Relaxed structures: Ni13In9 with Pt on 4 of 13 Ni sites and Zn on 3 of 9 In sites

The cell and atoms relaxed within their starting symmetry. The learned potential PET-MAD chose the sites of any additives.

The crystal (In6Ni9Pt4Zn3), relaxed in r2SCAN:
22
Lattice="6.6954 -0.0413 -0.0256 -1.4906 6.5284 0.0093 -2.6369 -3.2345 7.3666" pbc="T T T"
Zn 2.603 3.257 0.019
Ni 0.004 0.02 0.052
Pt 4.615 1.631 0.133
Ni 0.517 2.275 1.154
Ni 2.954 5.658 1.199
Zn 2.273 0.517 1.391
In -1.547 4.199 1.378
Ni 3.449 2.44 2.349
Zn -1.045 0.867 2.446
In 1.408 4.188 2.654
Pt 5.373 -1.636 3.631
Ni 3.443 0.1 3.574
Pt 1.276 1.572 3.612
Ni -0.837 3.108 3.623
In 1.139 -0.973 4.649
Ni -0.911 0.731 4.882
In 3.63 2.432 4.902
In 4.088 -0.898 5.963
In 0.297 2.715 5.979
Ni 2.089 0.853 6.195
Ni -0.434 -2.239 6.368
Pt -2.011 1.668 7.321
